Relaxed structures: I4/mcm Mo2B(101) on Pnma GdAlO3(001)

2 cells of Mo2B(101) on 1 of GdAlO3(001), with [010] along [100]; the film is strained by +1.5% and −4.6% in the plane and +1.2% along its normal. The learned potential PET-MAD placed the film on the substrate, for up to three pairs of terminations. DFT then relaxed up to 6 Å on each side of the interface, with the rest of the substrate held and the rest of the film rigid, and the same atoms of each slab alone.

The interface (14 Al, 14 B, 14 Gd, 28 Mo and 42 O atoms), relaxed in r2SCAN+rVV10:
112
Lattice="5.2782 0 0 0 7.4027 0 0 0 44.8" pbc="T T F"
O 1.695 0.127 7.298
O 1.694 3.576 7.297
O 5.275 5.552 7.84
Gd 2.723 1.854 8.132
Gd 2.411 5.554 8.097
O 5.061 1.851 8.343
Al 0.14 3.751 8.267
Al 0.14 7.353 8.268
O 3.755 3.978 9.227
O 3.757 7.125 9.229
O 1.065 3.982 9.815
O 1.066 7.119 9.814
O 2.49 1.85 10.346
Gd 4.994 5.552 10.707
Al 2.64 0.002 10.774
Gd 0.226 1.851 10.842
Al 2.64 3.698 10.774
O 2.766 5.551 11.199
O 4.163 0.331 11.864
O 4.163 3.369 11.863
O 1.548 0.32 12.307
O 1.548 3.381 12.307
O 0.082 5.552 12.972
Gd 2.854 1.851 13.319
Al 0 0 13.368
Al 0 3.701 13.368
Gd 2.424 5.552 13.418
O 5.196 1.851 13.765
O 3.769 4.001 14.486
O 3.769 7.103 14.486
O 1.13 4.001 14.858
O 1.13 7.103 14.858
O 2.557 1.851 15.579
Gd 5.063 5.552 15.926
Al 2.639 0 15.976
Gd 0.215 1.851 16.025
Al 2.639 3.701 15.976
O 2.721 5.552 16.373
O 4.148 0.3 17.094
O 4.148 3.401 17.094
O 1.509 0.3 17.465
O 1.509 3.401 17.465
O 0.082 5.552 18.186
Gd 2.854 1.851 18.533
Al 0 0 18.583
Al 0 3.701 18.583
Gd 2.424 5.552 18.633
O 5.196 1.851 18.98
O 3.767 3.992 19.701
O 3.743 7.108 19.662
O 1.126 3.985 20.087
O 1.116 7.122 20.091
O 2.536 1.859 20.792
Gd 5.036 5.55 21.098
Al 2.634 0.032 21.194
Gd 0.218 1.882 21.229
Al 2.645 3.681 21.223
O 2.7 5.553 21.548
O 4.191 0.241 22.173
O 4.172 3.437 22.301
O 1.547 0.32 22.783
O 1.517 3.417 22.761
O 0.115 5.594 23.41
Al 5.172 0.01 23.639
Al 5.246 3.722 23.785
Gd 2.439 5.62 23.781
O 5.183 1.775 24.247
Gd 2.68 1.941 24.167
O 3.61 7.261 24.807
O 3.774 4.031 24.866
Mo 4.977 0.651 26.306
Mo 2.259 4.158 26.446
B 0.688 5.923 26.632
Mo 5 3.702 26.717
B 3.298 2.117 26.838
Mo 2.516 7.286 26.757
Mo 1.505 2.099 28.089
Mo 4.18 5.807 28.07
B 0.708 7.228 28.195
B 3.341 3.492 28.323
Mo 4.268 1.392 28.694
Mo 1.599 5.143 28.686
Mo 2.39 0.004 29.891
Mo 5.03 3.714 29.9
B 0.687 1.581 30.272
B 3.317 5.274 30.253
Mo 2.441 3.035 30.462
Mo 5.079 6.746 30.459
Mo 4.204 1.571 31.732
Mo 1.565 5.272 31.732
B 0.678 3.083 32.024
B 3.317 6.784 32.024
Mo 1.565 0.891 32.315
Mo 4.204 4.592 32.315
Mo 2.452 3.141 33.561
Mo 5.091 6.842 33.561
B 3.329 0.894 33.773
B 0.69 4.596 33.773
Mo 5.042 2.459 34.142
Mo 2.403 6.161 34.142
Mo 1.623 1.1 35.343
Mo 4.262 4.801 35.343
B 3.36 2.707 35.77
B 0.721 6.408 35.77
Mo 4.159 0.376 35.962
Mo 1.52 4.077 35.962
Mo 5.115 2.572 37.179
Mo 2.476 6.273 37.179
B 0.696 0.259 37.331
B 3.335 3.96 37.331
Mo 2.352 1.867 37.619
Mo 4.992 5.568 37.619

The slab of Pnma GdAlO3(001) alone (14 Al, 14 Gd and 42 O atoms), relaxed in r2SCAN+rVV10:
70
Lattice="5.2782 0 0 0 7.4027 0 0 0 30.72" pbc="T T F"
O 1.695 0.127 6.682
O 1.694 3.576 6.681
O 5.275 5.552 7.225
Gd 2.723 1.854 7.516
Gd 2.411 5.554 7.482
O 5.061 1.851 7.727
Al 0.14 3.751 7.651
Al 0.14 7.353 7.652
O 3.755 3.978 8.611
O 3.757 7.125 8.613
O 1.065 3.982 9.199
O 1.066 7.119 9.198
O 2.49 1.85 9.73
Gd 4.994 5.552 10.091
Al 2.64 0.002 10.158
Gd 0.226 1.851 10.226
Al 2.64 3.698 10.159
O 2.766 5.551 10.583
O 4.163 0.331 11.248
O 4.163 3.369 11.248
O 1.548 0.32 11.691
O 1.548 3.381 11.691
O 0.082 5.552 12.356
Gd 2.854 1.851 12.703
Al 0 0 12.753
Al 0 3.701 12.753
Gd 2.424 5.552 12.802
O 5.196 1.851 13.15
O 3.769 4.001 13.871
O 3.769 7.103 13.871
O 1.13 4.001 14.242
O 1.13 7.103 14.242
O 2.557 1.851 14.963
Gd 5.063 5.552 15.31
Al 2.639 0 15.36
Gd 0.215 1.851 15.409
Al 2.639 3.701 15.36
O 2.721 5.552 15.757
O 4.148 0.3 16.478
O 4.148 3.401 16.478
O 1.509 0.3 16.849
O 1.509 3.401 16.849
O 0.082 5.552 17.57
Gd 2.854 1.851 17.917
Al 0 0 17.967
Al 0 3.701 17.967
Gd 2.424 5.552 18.017
O 5.196 1.851 18.364
O 3.761 3.996 19.076
O 3.761 7.108 19.077
O 1.131 4.016 19.464
O 1.131 7.088 19.464
O 2.514 1.851 20.202
Gd 0.222 1.851 20.614
Al 2.631 3.704 20.582
Gd 5.105 5.552 20.583
Al 2.631 7.4 20.582
O 2.772 5.552 20.99
O 4.154 0.293 21.614
O 4.154 3.409 21.614
O 1.45 0.204 22.096
O 1.45 3.497 22.096
Al 5.095 0.073 23.142
Al 5.096 3.629 23.142
O 0.136 5.552 23.085
Gd 2.56 5.552 23.246
Gd 2.679 1.851 23.309
O 0.183 1.851 23.607
O 3.553 3.774 24.114
O 3.553 7.33 24.114

The strained slab of I4/mcm Mo2B(101) alone (14 B and 28 Mo atoms), relaxed in r2SCAN+rVV10:
42
Lattice="5.2782 0 0 0 7.4027 0 0 0 25.6" pbc="T T F"
Mo 4.894 0.635 7.191
Mo 2.255 4.336 7.191
B 3.199 2.209 7.419
B 0.56 5.91 7.418
Mo 4.946 3.658 7.676
Mo 2.306 7.359 7.676
Mo 1.419 2.154 8.831
Mo 4.058 5.855 8.831
B 3.212 3.571 9.104
B 0.573 7.273 9.104
Mo 4.117 1.461 9.459
Mo 1.478 5.162 9.459
Mo 2.302 0.007 10.68
Mo 4.941 3.709 10.68
B 0.565 1.545 11.005
B 3.204 5.246 11.004
Mo 2.314 3.035 11.243
Mo 4.953 6.736 11.243
Mo 4.092 1.572 12.51
Mo 1.453 5.273 12.51
B 0.566 3.084 12.802
B 3.205 6.785 12.802
Mo 1.453 0.891 13.092
Mo 4.092 4.593 13.092
Mo 2.339 3.141 14.338
Mo 4.978 6.843 14.338
B 3.216 0.895 14.551
B 0.577 4.596 14.551
Mo 4.929 2.46 14.919
Mo 2.29 6.161 14.919
Mo 1.511 1.101 16.12
Mo 4.15 4.802 16.12
B 3.248 2.708 16.547
B 0.608 6.409 16.547
Mo 4.047 0.377 16.74
Mo 1.407 4.078 16.74
Mo 5.002 2.572 17.957
Mo 2.363 6.274 17.957
B 0.584 0.26 18.109
B 3.223 3.961 18.109
Mo 2.24 1.867 18.396
Mo 4.879 5.569 18.396

The interface (14 Al, 14 B, 14 Gd, 28 Mo and 42 O atoms), relaxed in r2SCAN+rVV10:
112
Lattice="5.2782 0 0 0 7.4027 0 0 0 44.8" pbc="T T F"
O 3.378 0.113 7.194
O 1.691 3.63 7.266
O 0.135 5.649 7.784
Gd 2.456 5.678 8.103
Gd 2.731 1.985 8.162
Al 4.938 7.352 8.224
Al 0.186 3.82 8.256
O 5.171 1.842 8.389
O 3.771 4.01 9.143
O 3.861 6.978 9.579
O 1.198 7.168 9.57
O 1.074 3.962 9.836
O 2.558 1.867 10.391
Gd 0.225 1.841 10.833
Al 2.645 3.71 10.826
Gd 5.085 5.562 10.785
Al 2.641 7.399 10.833
O 2.719 5.529 11.276
O 4.194 3.397 11.873
O 4.126 0.362 11.985
O 1.488 0.312 12.277
O 1.554 3.372 12.354
O 0.082 5.552 13.022
Al 0 0 13.419
Gd 2.854 1.851 13.369
Al 0 3.701 13.419
Gd 2.424 5.552 13.469
O 5.196 1.851 13.816
O 3.769 4.001 14.537
O 3.769 7.103 14.537
O 1.13 4.001 14.908
O 1.13 7.103 14.908
O 2.557 1.851 15.629
Al 2.639 0 16.026
Al 2.639 3.701 16.026
Gd 5.063 5.552 15.976
Gd 0.215 1.851 16.076
O 2.721 5.552 16.423
O 4.148 0.3 17.144
O 4.148 3.401 17.144
O 1.509 0.3 17.515
O 1.509 3.401 17.515
O 0.082 5.552 18.236
Al 0 0 18.633
Gd 2.854 1.851 18.584
Al 0 3.701 18.633
Gd 2.424 5.552 18.683
O 5.196 1.851 19.03
O 3.749 4.001 19.716
O 3.818 7.125 19.826
O 1.115 3.984 20.149
O 1.163 7.083 20.076
O 2.553 1.848 20.83
Al 2.648 3.671 21.241
Gd 5.074 5.551 21.182
Al 2.615 0.013 21.282
Gd 0.172 1.799 21.277
O 2.726 5.548 21.625
O 4.213 3.444 22.233
O 1.363 0.31 22.597
O 3.997 0.311 22.605
O 1.581 3.419 22.829
O 0.076 5.516 23.496
Al 5.198 3.67 23.7
Gd 2.468 5.405 23.88
Al 0.056 7.398 23.867
Gd 2.613 1.724 24.186
O 0.118 1.902 24.306
O 3.749 3.762 24.858
O 1.478 7.215 25.051
Mo 0.086 2.928 26.336
Mo 2.849 6.721 26.555
B 3.745 1.393 26.812
Mo 2.923 3.628 26.836
B 1.128 4.964 26.834
Mo 0.208 7.29 26.878
Mo 1.973 1.441 28.172
Mo 4.618 5.139 28.16
B 1.137 3.693 28.278
B 3.78 7.397 28.474
Mo 4.703 2.115 28.744
Mo 2.04 5.784 28.797
Mo 2.837 3.53 29.976
Mo 0.223 7.229 29.99
B 1.124 1.967 30.337
B 3.773 5.682 30.338
Mo 0.241 4.181 30.54
Mo 2.888 0.51 30.556
Mo 4.654 1.962 31.818
Mo 2.015 5.664 31.818
B 1.128 0.451 32.11
B 3.767 4.152 32.11
Mo 2.015 2.643 32.401
Mo 4.654 6.344 32.401
Mo 2.902 0.393 33.647
Mo 0.263 4.094 33.647
B 3.779 2.639 33.859
B 1.139 6.341 33.859
Mo 0.214 1.074 34.228
Mo 2.853 4.776 34.228
Mo 2.073 2.433 35.429
Mo 4.712 6.135 35.429
B 3.81 0.827 35.856
B 1.171 4.528 35.856
Mo 4.609 3.157 36.048
Mo 1.97 6.859 36.048
Mo 0.287 0.962 37.265
Mo 2.926 4.663 37.265
B 1.146 3.274 37.417
B 3.785 6.976 37.417
Mo 2.802 1.667 37.705
Mo 0.163 5.368 37.705

The slab of Pnma GdAlO3(001) alone (14 Al, 14 Gd and 42 O atoms), relaxed in r2SCAN+rVV10:
70
Lattice="5.2782 0 0 0 7.4027 0 0 0 30.72" pbc="T T F"
O 3.378 0.113 6.528
O 1.691 3.63 6.599
O 0.135 5.649 7.117
Gd 2.456 5.678 7.436
Gd 2.731 1.985 7.496
Al 0.186 3.82 7.59
Al 4.938 7.352 7.558
O 5.171 1.842 7.722
O 3.771 4.01 8.476
O 3.861 6.978 8.912
O 1.198 7.168 8.904
O 1.074 3.962 9.169
O 2.558 1.867 9.724
Gd 5.085 5.562 10.118
Gd 0.225 1.841 10.167
Al 2.645 3.71 10.159
Al 2.641 7.399 10.167
O 2.719 5.529 10.61
O 4.194 3.397 11.207
O 4.126 0.362 11.319
O 1.488 0.312 11.611
O 1.554 3.372 11.688
O 0.082 5.552 12.356
Gd 2.854 1.851 12.703
Al 0 0 12.753
Al 0 3.701 12.753
Gd 2.424 5.552 12.802
O 5.196 1.851 13.149
O 3.769 4.001 13.87
O 3.769 7.103 13.87
O 1.13 4.001 14.242
O 1.13 7.103 14.242
O 2.557 1.851 14.963
Gd 5.063 5.552 15.31
Al 2.639 0 15.36
Gd 0.215 1.851 15.409
Al 2.639 3.701 15.36
O 2.721 5.552 15.757
O 4.148 0.3 16.478
O 4.148 3.401 16.478
O 1.509 0.3 16.849
O 1.509 3.401 16.849
O 0.082 5.552 17.57
Gd 2.854 1.851 17.917
Al 0 0 17.967
Al 0 3.701 17.967
Gd 2.424 5.552 18.017
O 5.196 1.851 18.364
O 3.743 4 19.059
O 3.848 7.121 19.188
O 1.2 7.058 19.352
O 1.089 3.977 19.508
O 2.581 1.864 20.206
Gd 0.111 1.863 20.618
Al 2.622 3.705 20.577
Gd 5.116 5.593 20.605
Al 2.608 7.4 20.575
O 2.676 5.541 20.954
O 4.16 3.49 21.606
O 1.28 0.301 21.766
O 3.951 0.193 21.979
O 1.46 3.459 22.222
O 0.015 5.563 23.073
Al 0.28 0.049 23.206
Al 5.062 3.617 23.175
Gd 2.612 5.496 23.222
Gd 2.731 1.78 23.306
O 5.186 1.799 23.578
O 3.548 3.761 24.17
O 1.819 7.317 24.219
